Relaxed structures: I41/amd ThSiO4(100) on Pmn21 Cu2ZnSiS4(010)

1 cell of ThSiO4(100) on 1 of Cu2ZnSiS4(010), with [001] along [001]; the film is strained by +2.2% and −3.7% in the plane and +1.4% along its normal. The learned potential PET-MAD placed the film on the substrate, for up to three pairs of terminations. DFT then relaxed up to 6 Å on each side of the interface, with the rest of the substrate held and the rest of the film rigid, and the same atoms of each slab alone.

The interface (12 Cu, 48 O, 24 S, 18 Si, 12 Th and 6 Zn atoms), relaxed in r2SCAN+rVV10:
120
Lattice="6.0986 0 0 0 7.283 0 0 0 53.76" pbc="T T F"
S 0.712 1.728 7.226
S 0.714 5.562 7.225
Cu 2.787 1.819 7.916
Cu 2.786 5.462 7.919
S 4.014 0 8.245
Si 0.075 0.003 8.31
Zn 0.134 3.647 8.448
S 3.852 3.641 8.587
S 0.755 0.004 10.36
Zn 3.095 0.002 10.405
S 0.959 3.643 10.629
Si 3.098 3.643 10.588
Cu 6.093 1.79 11.544
Cu 6.092 5.499 11.542
S 3.828 1.901 11.607
S 3.828 5.387 11.605
S 0.771 1.729 13.705
Cu 3.031 1.84 13.748
Cu 3.031 5.443 13.748
S 0.771 5.554 13.705
S 4.003 0 14.687
Si 0.045 0 14.751
Zn 0.037 3.642 14.87
S 3.802 3.642 14.918
S 0.752 0 16.765
Zn 3.087 0 16.814
Si 3.094 3.642 16.932
S 0.954 3.642 16.996
Cu 6.08 1.802 17.935
Cu 6.08 5.481 17.935
S 3.82 1.912 17.979
S 3.82 5.37 17.979
S 0.775 1.726 20.078
Cu 3.033 1.837 20.133
Cu 3.036 5.435 20.139
S 0.776 5.556 20.082
Si 0.051 0.002 21.137
S 4.005 7.281 21.068
Zn 0.047 3.64 21.232
S 3.811 3.631 21.309
S 0.756 0.015 23.151
Zn 3.081 0.025 23.177
S 0.954 3.635 23.347
Si 3.082 3.635 23.316
Cu 6.044 5.471 24.16
Cu 6.06 1.823 24.254
S 3.788 5.387 24.344
S 3.815 1.909 24.395
O 0.807 1.773 26.136
O 0.305 5.471 26.163
Th 2.785 1.8 27.348
O 2.376 4.162 27.349
O 4.834 0.524 27.35
Si 5.865 1.788 27.372
O 4.854 3.07 27.379
Si 1.367 5.446 27.366
Th 4.441 5.429 27.373
O 2.394 6.712 27.352
O 0.783 1.782 28.656
O 0.365 5.441 28.666
O 3.352 1.791 29.677
O 3.88 5.43 29.683
Si 4.377 1.79 30.948
O 5.385 0.508 30.955
Th 1.324 1.788 30.968
O 5.387 3.07 30.955
O 1.851 4.149 30.962
Si 2.858 5.43 30.956
Th 5.915 5.431 30.969
O 1.852 6.712 30.965
O 3.373 1.79 32.234
O 3.868 5.429 32.234
O 0.82 1.789 33.293
O 0.324 5.431 33.294
O 4.892 0.513 34.569
Th 2.859 1.79 34.568
Si 5.904 1.789 34.569
O 4.896 3.067 34.568
O 2.348 4.154 34.57
Si 1.339 5.431 34.569
Th 4.384 5.431 34.568
O 2.347 6.709 34.567
O 0.819 1.787 35.844
O 0.324 5.432 35.844
O 3.373 1.79 36.904
O 3.869 5.43 36.903
O 5.397 0.512 38.18
Th 1.335 1.79 38.178
Si 4.388 1.79 38.179
O 5.396 3.068 38.177
O 1.843 4.155 38.18
Si 2.855 5.431 38.179
Th 5.908 5.431 38.178
O 1.847 6.709 38.178
O 3.373 1.79 39.454
O 3.868 5.429 39.455
O 0.82 1.789 40.514
O 0.324 5.431 40.514
O 4.907 0.504 41.774
Th 2.873 1.785 41.775
Si 5.908 1.787 41.786
O 4.907 3.068 41.772
O 2.335 4.145 41.774
Si 1.334 5.427 41.787
Th 4.368 5.429 41.777
O 2.335 6.709 41.774
O 0.835 1.79 43.057
O 0.308 5.427 43.057
O 3.44 1.787 44.066
O 3.804 5.429 44.069
Th 1.415 1.785 45.337
Th 5.823 5.425 45.338
Si 4.393 1.785 45.432
O 1.799 4.166 45.45
Si 2.847 5.427 45.432
O 1.798 6.688 45.445
O 5.442 0.525 45.451
O 5.441 3.047 45.452
O 3.258 1.785 46.565
O 3.977 5.429 46.569

The strained slab of I41/amd ThSiO4(100) alone (48 O, 12 Si and 12 Th atoms), relaxed in r2SCAN+rVV10:
72
Lattice="6.0986 0 0 0 7.283 0 0 0 33.6" pbc="T T F"
O 0.902 1.791 6.587
O 0.219 5.432 6.586
O 4.834 0.53 7.707
Si 5.879 1.791 7.734
O 4.833 3.052 7.708
O 2.387 4.172 7.706
Si 1.341 5.432 7.733
O 2.386 6.693 7.706
Th 2.756 1.79 7.82
Th 4.464 5.432 7.82
O 0.733 1.79 9.093
O 0.39 5.433 9.093
O 3.342 1.791 10.108
O 3.879 5.433 10.108
O 5.373 0.508 11.388
Th 1.306 1.791 11.397
Si 4.368 1.792 11.381
O 5.373 3.075 11.386
O 1.848 4.15 11.388
Si 2.853 5.433 11.382
Th 5.915 5.433 11.397
O 1.848 6.716 11.388
O 3.364 1.794 12.66
O 3.858 5.433 12.661
O 0.81 1.792 13.72
O 0.314 5.435 13.72
O 4.882 0.517 14.996
Th 2.849 1.794 14.995
Si 5.894 1.793 14.995
O 4.886 3.071 14.995
O 2.338 4.157 14.997
Si 1.329 5.435 14.995
Th 4.374 5.435 14.994
O 2.337 6.713 14.994
O 0.809 1.791 16.271
O 0.314 5.436 16.27
O 3.363 1.794 17.33
O 3.859 5.434 17.33
O 5.387 0.516 18.607
Th 1.325 1.793 18.605
Si 4.378 1.794 18.605
O 5.387 3.071 18.604
O 1.833 4.159 18.606
Si 2.845 5.435 18.605
Th 5.898 5.435 18.605
O 1.837 6.713 18.605
O 3.364 1.794 19.88
O 3.858 5.433 19.881
O 0.81 1.792 20.94
O 0.314 5.435 20.941
O 4.897 0.508 22.2
Th 2.864 1.789 22.202
Si 5.898 1.791 22.212
O 4.897 3.072 22.198
O 2.325 4.148 22.2
Si 1.324 5.43 22.213
Th 4.358 5.432 22.203
O 2.325 6.713 22.2
O 0.825 1.794 23.483
O 0.298 5.431 23.484
O 3.43 1.791 24.493
O 3.795 5.433 24.495
Th 1.405 1.789 25.763
Th 5.814 5.428 25.764
O 5.432 0.528 25.878
Si 4.383 1.789 25.858
O 5.431 3.051 25.878
O 1.789 4.17 25.876
Si 2.837 5.431 25.858
O 1.789 6.691 25.872
O 3.249 1.789 26.992
O 3.967 5.433 26.995
